Relaxed surfaces of OsRh31Ge16 (Pm)

Miller indices refer to the conventional cell with roughly a = 5.5 Å, b = 8.0 Å, c = 15.2 Å, beta = 90.0°. A slab's termination, or an adsorbate's site, needn't be the most stable one. Unless it was free, the lattice is the bulk crystal's, which may come from another functional.

A (110) slab (32 Ge, 2 Os and 62 Rh atoms), relaxed in r2SCAN with the first 48 atoms held:
96
Lattice="9.7284 0 0 -0.023 15.1495 0 0 0 22.0668" pbc="T T F"
Rh 8.096 2.257 9.448
Ge 5.647 0.795 9.482
Rh 3.229 1.541 9.454
Ge 0.792 2.998 9.504
Ge 5.626 8.373 9.495
Rh 3.207 9.123 9.47
Rh 8.072 9.826 9.467
Ge 0.759 10.576 9.495
Rh 0.612 0.532 9.711
Rh 5.475 3.262 9.723
Rh 0.6 8.111 9.732
Rh 5.459 10.842 9.733
Rh 2.813 4.326 10.056
Rh 7.669 7.061 10.063
Rh 2.799 11.897 10.061
Rh 7.657 14.628 10.063
Ge 7.519 4.584 10.288
Rh 0.203 5.344 10.329
Rh 5.072 6.021 10.346
Ge 2.636 6.787 10.311
Ge 7.498 12.16 10.303
Rh 0.185 12.912 10.328
Rh 5.047 13.614 10.325
Ge 2.632 14.365 10.3
Ge 8.959 0.8 11.743
Rh 6.545 1.581 11.721
Rh 1.678 2.253 11.724
Ge 4.067 3.003 11.74
Rh 6.524 9.133 11.735
Rh 1.657 9.828 11.738
Ge 8.939 8.379 11.757
Ge 4.071 10.581 11.757
Rh 3.943 0.537 11.986
Rh 8.792 3.267 11.988
Rh 3.913 8.116 11.994
Rh 8.773 10.847 11.996
Os 6.123 4.315 12.332
Rh 6.112 11.9 12.332
Rh 1.249 14.635 12.323
Rh 1.241 7.061 12.353
Ge 1.101 4.592 12.564
Rh 3.507 5.349 12.586
Rh 8.352 6.025 12.586
Ge 5.954 6.809 12.575
Ge 1.087 12.165 12.567
Rh 3.499 12.917 12.591
Rh 8.365 13.619 12.591
Ge 5.95 14.366 12.563
Ge 2.375 0.829 7.206
Ge 7.283 2.979 7.166
Ge 2.354 8.379 7.239
Ge 7.21 10.578 7.23
Rh 9.718 1.55 7.312
Rh 4.902 2.318 7.308
Rh 9.705 9.063 7.334
Rh 4.828 9.891 7.336
Rh 7.023 0.516 7.527
Rh 2.119 3.291 7.508
Rh 6.985 8.128 7.536
Rh 2.118 10.836 7.539
Os 9.345 4.222 7.815
Rh 4.397 7.108 7.829
Rh 9.267 11.819 7.798
Rh 4.411 14.72 7.775
Ge 4.139 4.668 7.929
Ge 8.965 6.683 7.904
Ge 4.121 12.276 7.944
Ge 8.996 14.261 7.942
Rh 6.616 5.291 8.047
Rh 1.699 6.057 8.045
Rh 1.742 13.663 8.043
Rh 6.599 12.884 8.053
Rh 0.121 1.503 14.001
Rh 5.012 2.317 13.994
Rh 0.104 9.104 14.007
Rh 4.965 9.87 14.012
Ge 2.607 0.912 14.097
Ge 7.516 2.86 14.121
Ge 2.597 8.499 14.114
Ge 7.449 10.453 14.11
Rh 7.176 0.441 14.264
Rh 2.319 3.351 14.26
Rh 7.173 8.012 14.281
Rh 2.294 10.936 14.274
Rh 9.466 4.339 14.53
Rh 4.587 7.049 14.53
Rh 9.438 11.909 14.522
Rh 4.575 14.625 14.519
Rh 6.719 5.235 14.71
Rh 1.891 6.104 14.738
Rh 6.721 12.845 14.731
Rh 1.853 13.683 14.725
Ge 4.34 4.601 14.845
Ge 9.248 6.796 14.812
Ge 4.347 12.171 14.834
Ge 9.208 14.362 14.837

A (110) slab (32 Ge, 2 Os and 62 Rh atoms), relaxed in r2SCAN with the first 48 atoms held:
96
Lattice="9.7284 0 0 -0.023 15.1495 0 0 0 22.0668" pbc="T T F"
Ge 7.283 2.979 5.916
Ge 2.375 0.829 5.956
Ge 2.354 8.379 5.989
Ge 7.21 10.578 5.98
Rh 9.718 1.55 6.062
Rh 4.902 2.318 6.058
Rh 9.705 9.063 6.084
Rh 4.828 9.891 6.086
Rh 7.023 0.516 6.277
Rh 2.119 3.291 6.258
Rh 6.985 8.128 6.286
Rh 2.118 10.836 6.289
Rh 9.267 11.819 6.548
Rh 4.411 14.72 6.525
Os 9.345 4.222 6.565
Rh 4.397 7.108 6.579
Ge 4.139 4.668 6.679
Ge 8.965 6.683 6.654
Ge 4.121 12.276 6.694
Ge 8.996 14.261 6.692
Rh 6.616 5.291 6.797
Rh 1.699 6.057 6.795
Rh 6.599 12.884 6.803
Rh 1.742 13.663 6.793
Ge 5.647 0.795 8.232
Rh 3.229 1.541 8.204
Rh 8.096 2.257 8.198
Ge 5.626 8.373 8.245
Rh 3.207 9.123 8.22
Rh 8.072 9.826 8.217
Ge 0.759 10.576 8.245
Ge 0.792 2.998 8.254
Rh 0.612 0.532 8.461
Rh 5.475 3.262 8.473
Rh 0.6 8.111 8.482
Rh 5.459 10.842 8.483
Rh 2.813 4.326 8.806
Rh 7.669 7.061 8.813
Rh 2.799 11.897 8.811
Rh 7.657 14.628 8.813
Ge 7.519 4.584 9.038
Ge 2.632 14.365 9.05
Rh 0.203 5.344 9.079
Rh 5.072 6.021 9.096
Ge 2.636 6.787 9.061
Ge 7.498 12.16 9.053
Rh 0.185 12.912 9.078
Rh 5.047 13.614 9.075
Ge 8.951 0.791 10.516
Rh 6.526 1.604 10.463
Rh 1.656 2.25 10.468
Ge 4.054 3.016 10.504
Ge 8.923 8.366 10.527
Rh 6.506 9.151 10.475
Rh 1.636 9.82 10.474
Ge 4.061 10.598 10.535
Rh 3.922 0.57 10.729
Rh 8.76 3.238 10.736
Rh 3.881 8.147 10.734
Rh 8.752 10.819 10.733
Rh 1.237 7.075 11.046
Rh 6.121 11.883 11.044
Rh 1.261 14.66 11.038
Os 6.122 4.312 11.056
Ge 5.987 6.832 11.239
Ge 1.118 12.181 11.246
Ge 5.984 14.36 11.232
Ge 1.121 4.6 11.259
Rh 3.533 5.385 11.309
Rh 8.374 5.991 11.298
Rh 3.525 12.957 11.31
Rh 8.392 13.58 11.314
Rh 5.041 2.317 12.746
Rh 0.15 1.505 12.761
Rh 0.137 9.102 12.757
Rh 4.996 9.872 12.768
Rh 7.214 0.432 12.948
Ge 2.627 0.91 12.859
Ge 7.53 2.861 12.887
Ge 2.611 8.496 12.871
Ge 7.47 10.459 12.87
Rh 2.353 3.359 12.959
Rh 7.206 8.008 12.973
Rh 2.332 10.943 12.959
Rh 9.501 4.334 13.24
Rh 4.632 7.058 13.224
Rh 9.487 11.902 13.225
Rh 4.627 14.634 13.217
Rh 6.744 5.238 13.423
Rh 1.915 6.115 13.444
Rh 6.753 12.84 13.445
Rh 1.888 13.688 13.441
Ge 9.261 6.78 13.533
Ge 4.359 4.62 13.569
Ge 4.367 12.192 13.558
Ge 9.23 14.345 13.56

A (110) slab (32 Ge, 2 Os and 62 Rh atoms), relaxed in r2SCAN with the first 48 atoms held:
96
Lattice="9.7284 0 0 -0.023 15.1495 0 0 0 22.0668" pbc="T T F"
Ge 4.34 4.601 5.972
Ge 9.248 6.796 6.005
Ge 4.347 12.171 5.983
Ge 9.208 14.362 5.98
Rh 6.719 5.235 6.107
Rh 1.891 6.104 6.079
Rh 6.721 12.845 6.086
Rh 1.853 13.683 6.091
Rh 9.466 4.339 6.287
Rh 4.587 7.049 6.287
Rh 9.438 11.909 6.295
Rh 4.575 14.625 6.298
Rh 7.173 8.012 6.535
Rh 2.294 10.936 6.543
Rh 7.176 0.441 6.553
Rh 2.319 3.351 6.556
Ge 2.607 0.912 6.72
Ge 7.516 2.86 6.696
Ge 2.597 8.499 6.702
Ge 7.449 10.453 6.707
Rh 0.121 1.503 6.816
Rh 5.012 2.317 6.822
Rh 0.104 9.104 6.809
Rh 4.965 9.87 6.805
Rh 3.507 5.349 8.231
Rh 8.352 6.025 8.23
Ge 5.954 6.809 8.242
Ge 1.087 12.165 8.25
Rh 3.499 12.917 8.226
Rh 8.365 13.619 8.226
Ge 1.101 4.592 8.253
Ge 5.95 14.366 8.254
Os 6.123 4.315 8.484
Rh 1.241 7.061 8.464
Rh 6.112 11.9 8.485
Rh 1.249 14.635 8.493
Rh 3.943 0.537 8.831
Rh 8.792 3.267 8.829
Rh 3.913 8.116 8.823
Rh 8.773 10.847 8.821
Ge 8.959 0.8 9.073
Rh 6.545 1.581 9.096
Rh 1.678 2.253 9.093
Ge 4.067 3.003 9.076
Ge 8.939 8.379 9.06
Rh 6.524 9.133 9.082
Rh 1.657 9.828 9.079
Ge 4.071 10.581 9.06
Rh 5.105 5.991 10.445
Rh 0.22 5.363 10.47
Ge 2.655 6.809 10.535
Ge 7.507 12.146 10.538
Rh 0.2 12.922 10.473
Rh 5.06 13.612 10.48
Ge 7.529 4.559 10.558
Ge 2.643 14.389 10.55
Rh 2.82 11.933 10.746
Rh 7.674 14.601 10.743
Rh 2.837 4.364 10.754
Rh 7.704 7.02 10.756
Rh 0.592 8.084 11.048
Rh 0.594 0.492 11.075
Rh 5.458 3.27 11.057
Rh 5.45 10.869 11.052
Ge 0.779 2.953 11.217
Ge 5.59 8.383 11.238
Ge 0.717 10.565 11.244
Ge 5.614 0.81 11.28
Rh 8.053 2.206 11.334
Rh 3.179 9.175 11.313
Rh 8.041 9.782 11.321
Rh 3.196 1.589 11.352
Rh 6.579 5.288 12.775
Rh 1.655 6.051 12.771
Rh 6.561 12.887 12.768
Rh 1.704 13.653 12.783
Os 9.31 4.201 12.909
Ge 4.115 4.657 12.902
Ge 8.937 6.676 12.934
Rh 4.348 7.107 12.902
Ge 4.094 12.269 12.885
Ge 8.97 14.261 12.889
Rh 9.221 11.808 12.952
Rh 4.367 14.725 12.985
Rh 6.926 8.117 13.227
Rh 2.061 10.838 13.225
Rh 6.974 0.505 13.253
Rh 2.066 3.29 13.255
Rh 9.666 9.052 13.446
Rh 4.785 9.886 13.444
Rh 9.682 1.545 13.464
Rh 4.873 2.319 13.483
Ge 2.326 8.392 13.54
Ge 2.346 0.838 13.595
Ge 7.265 2.957 13.621
Ge 7.177 10.56 13.554

A (110) slab with H2O added as an adsorbate (32 Ge, 2 H, 1 O, 2 Os and 62 Rh atoms), relaxed in r2SCAN with the first 48 atoms held:
99
Lattice="9.7284 0 0 -0.023 15.1495 0 0 0 22.0668" pbc="T T F"
Ge 7.283 2.979 5.916
Ge 2.375 0.829 5.956
Ge 2.354 8.379 5.989
Ge 7.21 10.578 5.98
Rh 9.718 1.55 6.062
Rh 4.902 2.318 6.058
Rh 9.705 9.063 6.084
Rh 4.828 9.891 6.086
Rh 7.023 0.516 6.277
Rh 2.119 3.291 6.258
Rh 6.985 8.128 6.286
Rh 2.118 10.836 6.289
Rh 9.267 11.819 6.548
Rh 4.411 14.72 6.525
Os 9.345 4.222 6.565
Rh 4.397 7.108 6.579
Ge 4.139 4.668 6.679
Ge 8.965 6.683 6.654
Ge 4.121 12.276 6.694
Ge 8.996 14.261 6.692
Rh 6.616 5.291 6.797
Rh 1.699 6.057 6.795
Rh 6.599 12.884 6.803
Rh 1.742 13.663 6.793
Ge 5.647 0.795 8.232
Rh 3.229 1.541 8.204
Rh 8.096 2.257 8.198
Ge 5.626 8.373 8.245
Rh 3.207 9.123 8.22
Rh 8.072 9.826 8.217
Ge 0.759 10.576 8.245
Ge 0.792 2.998 8.254
Rh 0.612 0.532 8.461
Rh 5.475 3.262 8.473
Rh 0.6 8.111 8.482
Rh 5.459 10.842 8.483
Rh 2.813 4.326 8.806
Rh 7.669 7.061 8.813
Rh 2.799 11.897 8.811
Rh 7.657 14.628 8.813
Ge 7.519 4.584 9.038
Ge 2.632 14.365 9.05
Rh 0.203 5.344 9.079
Rh 5.072 6.021 9.096
Ge 2.636 6.787 9.061
Ge 7.498 12.16 9.053
Rh 0.185 12.912 9.078
Rh 5.047 13.614 9.075
Ge 8.95 0.796 10.504
Rh 6.524 1.603 10.465
Rh 1.648 2.26 10.463
Ge 4.044 3.02 10.51
Ge 8.921 8.365 10.525
Rh 6.507 9.152 10.472
Rh 1.641 9.827 10.475
Ge 4.063 10.601 10.532
Rh 3.92 0.573 10.73
Rh 8.758 3.25 10.747
Rh 3.884 8.149 10.728
Rh 8.752 10.819 10.732
Rh 1.238 7.084 11.042
Rh 6.121 11.883 11.044
Rh 1.261 14.66 11.036
Os 6.116 4.311 11.051
Ge 5.994 6.828 11.236
Ge 1.114 12.185 11.248
Ge 5.98 14.361 11.234
Ge 1.089 4.608 11.303
Rh 3.531 5.394 11.302
Rh 8.394 5.974 11.315
Rh 3.522 12.958 11.309
Rh 8.389 13.586 11.312
Rh 0.141 1.495 12.739
Rh 5.039 2.316 12.751
Rh 0.136 9.114 12.756
Rh 4.992 9.878 12.766
Ge 2.618 0.903 12.861
Ge 7.513 2.86 12.871
Rh 2.394 3.352 12.933
Ge 2.613 8.508 12.863
Ge 7.467 10.461 12.868
Rh 7.201 0.431 12.958
Rh 7.207 8.01 12.966
Rh 2.325 10.952 12.964
Rh 4.628 7.066 13.216
Rh 9.48 11.907 13.226
Rh 4.621 14.637 13.22
Rh 9.473 4.34 13.318
Rh 6.723 5.237 13.418
Rh 1.923 6.13 13.436
Rh 6.745 12.845 13.444
Rh 1.88 13.687 13.443
Ge 9.268 6.806 13.522
Ge 4.351 4.632 13.585
Ge 4.361 12.196 13.56
Ge 9.226 14.35 13.558
H 1.201 3.637 15.367
H 9.69 2.747 15.476
O 0.234 3.675 15.464

A (110) slab with H2O added as an adsorbate (32 Ge, 2 H, 1 O, 2 Os and 62 Rh atoms), relaxed in r2SCAN with the first 48 atoms held:
99
Lattice="9.7284 0 0 -0.023 15.1495 0 0 0 22.0668" pbc="T T F"
Ge 4.34 4.601 5.972
Ge 9.248 6.796 6.005
Ge 4.347 12.171 5.983
Ge 9.208 14.362 5.98
Rh 6.719 5.235 6.107
Rh 1.891 6.104 6.079
Rh 6.721 12.845 6.086
Rh 1.853 13.683 6.091
Rh 9.466 4.339 6.287
Rh 4.587 7.049 6.287
Rh 9.438 11.909 6.295
Rh 4.575 14.625 6.298
Rh 7.173 8.012 6.535
Rh 2.294 10.936 6.543
Rh 7.176 0.441 6.553
Rh 2.319 3.351 6.556
Ge 2.607 0.912 6.72
Ge 7.516 2.86 6.696
Ge 2.597 8.499 6.702
Ge 7.449 10.453 6.707
Rh 0.121 1.503 6.816
Rh 5.012 2.317 6.822
Rh 0.104 9.104 6.809
Rh 4.965 9.87 6.805
Rh 3.507 5.349 8.231
Rh 8.352 6.025 8.23
Ge 5.954 6.809 8.242
Ge 1.087 12.165 8.25
Rh 3.499 12.917 8.226
Rh 8.365 13.619 8.226
Ge 1.101 4.592 8.253
Ge 5.95 14.366 8.254
Os 6.123 4.315 8.484
Rh 1.241 7.061 8.464
Rh 6.112 11.9 8.485
Rh 1.249 14.635 8.493
Rh 3.943 0.537 8.831
Rh 8.792 3.267 8.829
Rh 3.913 8.116 8.823
Rh 8.773 10.847 8.821
Ge 8.959 0.8 9.073
Rh 6.545 1.581 9.096
Rh 1.678 2.253 9.093
Ge 4.067 3.003 9.076
Ge 8.939 8.379 9.06
Rh 6.524 9.133 9.082
Rh 1.657 9.828 9.079
Ge 4.071 10.581 9.06
Rh 5.103 5.993 10.443
Rh 0.219 5.365 10.461
Ge 2.654 6.814 10.535
Ge 7.508 12.15 10.528
Rh 0.198 12.924 10.473
Rh 5.063 13.622 10.472
Ge 7.531 4.556 10.561
Ge 2.652 14.395 10.557
Rh 2.834 4.369 10.748
Rh 2.819 11.937 10.744
Rh 7.703 7.019 10.755
Rh 7.673 14.614 10.758
Rh 0.591 8.086 11.048
Rh 0.601 0.493 11.072
Rh 5.457 3.277 11.053
Rh 5.452 10.87 11.052
Ge 0.777 2.952 11.214
Ge 5.59 8.385 11.237
Ge 0.716 10.568 11.242
Ge 5.632 0.815 11.317
Rh 3.194 1.602 11.348
Rh 3.179 9.179 11.311
Rh 8.041 9.784 11.319
Rh 8.033 2.184 11.357
Rh 6.558 12.882 12.745
Rh 6.576 5.298 12.778
Rh 1.649 6.054 12.769
Rh 1.7 13.647 12.785
Os 9.3 4.206 12.891
Ge 4.11 4.668 12.895
Ge 8.936 6.685 12.934
Rh 4.343 7.114 12.901
Ge 4.095 12.261 12.885
Ge 8.987 14.263 12.872
Rh 9.221 11.808 12.955
Rh 4.318 14.718 12.96
Rh 6.923 8.121 13.227
Rh 2.059 10.843 13.226
Rh 6.99 0.493 13.323
Rh 2.064 3.304 13.253
Rh 9.664 9.057 13.447
Rh 4.783 9.884 13.445
Rh 9.692 1.559 13.459
Rh 4.862 2.337 13.477
Ge 2.323 8.398 13.539
Ge 7.172 10.565 13.549
Ge 2.342 0.851 13.603
Ge 7.251 2.981 13.604
H 5.551 15 15.432
H 6.777 14.086 15.49
O 6.521 15.019 15.485

A (110) slab with NH3 added as an adsorbate (32 Ge, 3 H, 1 N, 2 Os and 62 Rh atoms), relaxed in r2SCAN with the first 48 atoms held:
100
Lattice="9.7284 0 0 -0.023 15.1495 0 0 0 22.0668" pbc="T T F"
Ge 4.34 4.601 5.972
Ge 9.248 6.796 6.005
Ge 4.347 12.171 5.983
Ge 9.208 14.362 5.98
Rh 6.719 5.235 6.107
Rh 1.891 6.104 6.079
Rh 6.721 12.845 6.086
Rh 1.853 13.683 6.091
Rh 9.466 4.339 6.287
Rh 4.587 7.049 6.287
Rh 9.438 11.909 6.295
Rh 4.575 14.625 6.298
Rh 7.173 8.012 6.535
Rh 2.294 10.936 6.543
Rh 7.176 0.441 6.553
Rh 2.319 3.351 6.556
Ge 2.607 0.912 6.72
Ge 7.516 2.86 6.696
Ge 2.597 8.499 6.702
Ge 7.449 10.453 6.707
Rh 0.121 1.503 6.816
Rh 5.012 2.317 6.822
Rh 0.104 9.104 6.809
Rh 4.965 9.87 6.805
Rh 3.507 5.349 8.231
Rh 8.352 6.025 8.23
Ge 5.954 6.809 8.242
Ge 1.087 12.165 8.25
Rh 3.499 12.917 8.226
Rh 8.365 13.619 8.226
Ge 1.101 4.592 8.253
Ge 5.95 14.366 8.254
Os 6.123 4.315 8.484
Rh 1.241 7.061 8.464
Rh 6.112 11.9 8.485
Rh 1.249 14.635 8.493
Rh 3.943 0.537 8.831
Rh 8.792 3.267 8.829
Rh 3.913 8.116 8.823
Rh 8.773 10.847 8.821
Ge 8.959 0.8 9.073
Rh 6.545 1.581 9.096
Rh 1.678 2.253 9.093
Ge 4.067 3.003 9.076
Ge 8.939 8.379 9.06
Rh 6.524 9.133 9.082
Rh 1.657 9.828 9.079
Ge 4.071 10.581 9.06
Rh 5.088 5.994 10.448
Ge 7.509 4.573 10.538
Rh 0.18 5.301 10.542
Ge 2.638 6.797 10.512
Ge 7.508 12.152 10.53
Rh 0.206 12.915 10.481
Rh 5.067 13.613 10.486
Ge 2.645 14.376 10.536
Rh 7.681 7.036 10.727
Rh 2.825 11.926 10.747
Rh 7.684 14.604 10.74
Rh 2.827 4.349 10.75
Rh 0.586 8.075 11.046
Rh 5.453 10.872 11.047
Rh 0.605 0.492 11.057
Rh 5.463 3.273 11.058
Ge 5.593 8.39 11.245
Ge 0.73 10.552 11.25
Ge 5.637 0.811 11.283
Rh 3.216 1.56 11.347
Ge 0.787 2.957 11.293
Rh 3.183 9.158 11.315
Rh 8.046 9.792 11.323
Rh 8.097 2.26 11.358
Rh 6.588 5.304 12.764
Rh 1.729 6.048 12.76
Ge 8.959 6.666 12.847
Rh 6.592 12.877 12.772
Rh 1.735 13.648 12.778
Ge 4.14 4.676 12.88
Rh 4.391 7.125 12.934
Ge 4.113 12.267 12.877
Ge 8.99 14.236 12.874
Rh 9.255 11.79 12.97
Rh 4.416 14.712 13.004
Os 9.343 4.203 13.104
Rh 6.958 8.111 13.225
Rh 2.09 10.828 13.229
Rh 7.011 0.504 13.252
Rh 2.163 3.242 13.263
Rh 9.692 9.038 13.449
Rh 4.822 9.888 13.444
Rh 0.037 1.463 13.472
Rh 4.877 2.296 13.475
Ge 2.349 8.381 13.549
Ge 2.404 0.799 13.618
Ge 7.231 2.968 13.584
Ge 7.211 10.553 13.569
N 9.635 4.524 15.235
H 0.677 5.174 15.365
H 0.138 3.661 15.715
H 8.805 4.922 15.663

A (110) slab with NH3 added as an adsorbate (32 Ge, 3 H, 1 N, 2 Os and 62 Rh atoms), relaxed in r2SCAN with the first 48 atoms held:
100
Lattice="9.7284 0 0 -0.023 15.1495 0 0 0 22.0668" pbc="T T F"
Ge 4.34 4.601 5.972
Ge 9.248 6.796 6.005
Ge 4.347 12.171 5.983
Ge 9.208 14.362 5.98
Rh 6.719 5.235 6.107
Rh 1.891 6.104 6.079
Rh 6.721 12.845 6.086
Rh 1.853 13.683 6.091
Rh 9.466 4.339 6.287
Rh 4.587 7.049 6.287
Rh 9.438 11.909 6.295
Rh 4.575 14.625 6.298
Rh 7.173 8.012 6.535
Rh 2.294 10.936 6.543
Rh 7.176 0.441 6.553
Rh 2.319 3.351 6.556
Ge 2.607 0.912 6.72
Ge 7.516 2.86 6.696
Ge 2.597 8.499 6.702
Ge 7.449 10.453 6.707
Rh 0.121 1.503 6.816
Rh 5.012 2.317 6.822
Rh 0.104 9.104 6.809
Rh 4.965 9.87 6.805
Rh 3.507 5.349 8.231
Rh 8.352 6.025 8.23
Ge 5.954 6.809 8.242
Ge 1.087 12.165 8.25
Rh 3.499 12.917 8.226
Rh 8.365 13.619 8.226
Ge 1.101 4.592 8.253
Ge 5.95 14.366 8.254
Os 6.123 4.315 8.484
Rh 1.241 7.061 8.464
Rh 6.112 11.9 8.485
Rh 1.249 14.635 8.493
Rh 3.943 0.537 8.831
Rh 8.792 3.267 8.829
Rh 3.913 8.116 8.823
Rh 8.773 10.847 8.821
Ge 8.959 0.8 9.073
Rh 6.545 1.581 9.096
Rh 1.678 2.253 9.093
Ge 4.067 3.003 9.076
Ge 8.939 8.379 9.06
Rh 6.524 9.133 9.082
Rh 1.657 9.828 9.079
Ge 4.071 10.581 9.06
Rh 5.104 5.993 10.441
Rh 0.217 5.365 10.461
Ge 2.654 6.815 10.535
Ge 7.508 12.153 10.528
Rh 0.196 12.926 10.472
Rh 5.061 13.624 10.471
Ge 7.53 4.557 10.56
Ge 2.652 14.398 10.559
Rh 2.834 4.371 10.749
Rh 2.817 11.937 10.742
Rh 7.703 7.019 10.754
Rh 7.669 14.62 10.764
Rh 0.591 8.086 11.049
Rh 0.598 0.494 11.077
Rh 5.457 3.276 11.052
Rh 5.453 10.87 11.055
Ge 0.779 2.953 11.212
Ge 5.588 8.384 11.236
Ge 0.715 10.569 11.24
Ge 5.637 0.816 11.329
Rh 3.195 1.603 11.347
Rh 3.179 9.181 11.31
Rh 8.04 9.783 11.318
Rh 8.033 2.184 11.365
Rh 6.555 12.884 12.74
Rh 6.575 5.297 12.778
Rh 1.645 6.052 12.768
Rh 1.698 13.642 12.783
Os 9.299 4.204 12.891
Ge 4.11 4.663 12.895
Ge 8.934 6.685 12.934
Rh 4.337 7.11 12.897
Ge 4.094 12.257 12.884
Ge 8.993 14.262 12.869
Rh 9.218 11.806 12.952
Rh 4.312 14.716 12.957
Rh 6.921 8.119 13.227
Rh 2.056 10.841 13.225
Rh 2.062 3.304 13.253
Rh 6.998 0.469 13.36
Rh 9.66 9.057 13.447
Rh 4.781 9.88 13.444
Rh 9.688 1.565 13.468
Rh 4.865 2.334 13.48
Ge 2.319 8.396 13.536
Ge 7.169 10.563 13.547
Ge 2.332 0.848 13.599
Ge 7.249 2.978 13.598
N 6.588 15.077 15.427
H 6.936 14.141 15.606
H 5.588 15.079 15.599
H 7.058 0.571 16.068

A (110) slab with NH3 added as an adsorbate (32 Ge, 3 H, 1 N, 2 Os and 62 Rh atoms), relaxed in r2SCAN with the first 48 atoms held:
100
Lattice="9.7284 0 0 -0.023 15.1495 0 0 0 22.0668" pbc="T T F"
Ge 7.283 2.979 5.916
Ge 2.375 0.829 5.956
Ge 2.354 8.379 5.989
Ge 7.21 10.578 5.98
Rh 9.718 1.55 6.062
Rh 4.902 2.318 6.058
Rh 9.705 9.063 6.084
Rh 4.828 9.891 6.086
Rh 7.023 0.516 6.277
Rh 2.119 3.291 6.258
Rh 6.985 8.128 6.286
Rh 2.118 10.836 6.289
Rh 9.267 11.819 6.548
Rh 4.411 14.72 6.525
Os 9.345 4.222 6.565
Rh 4.397 7.108 6.579
Ge 4.139 4.668 6.679
Ge 8.965 6.683 6.654
Ge 4.121 12.276 6.694
Ge 8.996 14.261 6.692
Rh 6.616 5.291 6.797
Rh 1.699 6.057 6.795
Rh 6.599 12.884 6.803
Rh 1.742 13.663 6.793
Ge 5.647 0.795 8.232
Rh 3.229 1.541 8.204
Rh 8.096 2.257 8.198
Ge 5.626 8.373 8.245
Rh 3.207 9.123 8.22
Rh 8.072 9.826 8.217
Ge 0.759 10.576 8.245
Ge 0.792 2.998 8.254
Rh 0.612 0.532 8.461
Rh 5.475 3.262 8.473
Rh 0.6 8.111 8.482
Rh 5.459 10.842 8.483
Rh 2.813 4.326 8.806
Rh 7.669 7.061 8.813
Rh 2.799 11.897 8.811
Rh 7.657 14.628 8.813
Ge 7.519 4.584 9.038
Ge 2.632 14.365 9.05
Rh 0.203 5.344 9.079
Rh 5.072 6.021 9.096
Ge 2.636 6.787 9.061
Ge 7.498 12.16 9.053
Rh 0.185 12.912 9.078
Rh 5.047 13.614 9.075
Ge 8.939 0.782 10.524
Rh 6.522 1.594 10.455
Rh 1.657 2.248 10.468
Ge 4.051 3.008 10.493
Ge 8.924 8.36 10.525
Rh 6.51 9.144 10.474
Rh 1.637 9.819 10.472
Ge 4.058 10.599 10.533
Rh 3.924 0.554 10.748
Rh 8.761 3.234 10.733
Rh 3.881 8.147 10.734
Rh 8.753 10.813 10.727
Rh 1.237 7.073 11.046
Rh 6.119 11.874 11.04
Rh 1.254 14.66 11.037
Os 6.12 4.308 11.06
Ge 5.984 6.828 11.24
Ge 1.121 12.182 11.241
Ge 1.118 4.597 11.257
Rh 3.532 5.382 11.306
Rh 8.37 5.985 11.294
Rh 3.543 12.977 11.33
Rh 8.387 13.567 11.306
Ge 5.944 14.346 11.29
Rh 5.044 2.327 12.724
Ge 2.599 0.907 12.84
Rh 0.15 1.514 12.761
Rh 0.138 9.094 12.754
Rh 4.999 9.861 12.768
Rh 7.256 0.439 12.92
Ge 7.53 2.869 12.888
Ge 2.61 8.489 12.87
Ge 7.472 10.447 12.861
Rh 2.336 10.938 12.943
Rh 2.349 3.36 12.96
Rh 7.206 7.999 12.977
Rh 9.503 4.33 13.244
Rh 4.629 7.053 13.225
Rh 9.484 11.887 13.216
Rh 4.589 14.661 13.331
Rh 6.742 5.239 13.426
Rh 1.912 6.108 13.443
Rh 6.758 12.825 13.441
Rh 1.866 13.673 13.44
Ge 9.261 6.774 13.533
Ge 4.375 12.171 13.533
Ge 4.358 4.616 13.567
Ge 9.232 14.333 13.563
N 5.011 0.094 15.397
H 6.012 0.204 15.526
H 4.569 0.982 15.605
H 4.648 14.549 16.052
